Crystal record: Dy4SiSe3 (I4/mmm)

This crystal was modelled from Y4SiSe3 (I4/mmm; itself a constructed crystal) by replacing Y by Dy.

How was it computed?
The geometry is from PBEsol (our DFT code, 420 eV cutoff) under symmetry constraints. Single-point runs followed with the hybrid HSE06 (our DFT code).

Computing times, on virtual CPUs of a shared AMD EPYC server
Method | k-points | One run
PBEsol (our DFT code) | 9×9×9 | 93 s on 8 CPUs
HLE17 (VASP) | 9×9×9 | not given
r2SCAN+SOC (VASP) | 9×9×9 | not given
HSE06 (our DFT code) | 7×7×7 | 9.2 min on 16 CPUs
One run is the wall time to compute the 8-atom cell from scratch, at fixed geometry with those k-points, plus any analysis of its bands, orbitals and charges, which differs between methods.

PBEsol: Without U the 4f levels lie too near the Fermi level. HSE06: An open 4f shell can settle in one of several states, which need not be the lowest. HSE06 tends to make a metal's bands too wide and its moments too large, so a GGA is often nearer to measurement. The density of states is a broadened average over interpolated bands, and can be 20% or more from the value at the Fermi level itself. The spins were started parallel, and another order may lie lower. A review of the runs doubts the spin moment per atom, density of states, formation energy and volume per atom from PBEsol (our DFT code), as the run may have ended in a false, metastable or unconverged electronic or spin state.

Where are the atoms?
The crystal is tetragonal (I4/mmm). Its primitive cell in extended XYZ format, in Å:
8
Lattice="-2.8762 2.8762 5.7781 2.8762 -2.8762 5.7781 2.8762 2.8762 -5.7781" pbc="T T T"
Si 0 0 0
Se 0 0 5.778
Se 0 2.876 2.889
Se 2.876 0 2.889
Dy 0 2.876 0
Dy 2.876 0 0
Dy 0 0 2.854
Dy 0 0 8.702

What does the calculation predict?
Property | PBEsol | HSE06
Formation energy (eV/atom) | −1.684 | n/a
Spin moment per atom (μB) | 2.31 | 2.35
Volume per atom (Å³) | 23.90 | n/a
Density of states at E_F (states/eV per atom) | 3.90 | 0.93

It has no band gap in PBEsol, and the states at the Fermi level are mainly Dy f. It has none in HSE06 either.

What is known of its stability?
At 0 K, the machine-learned potential PET-OMat-S finds no imaginary vibration in a supercell of 64 atoms.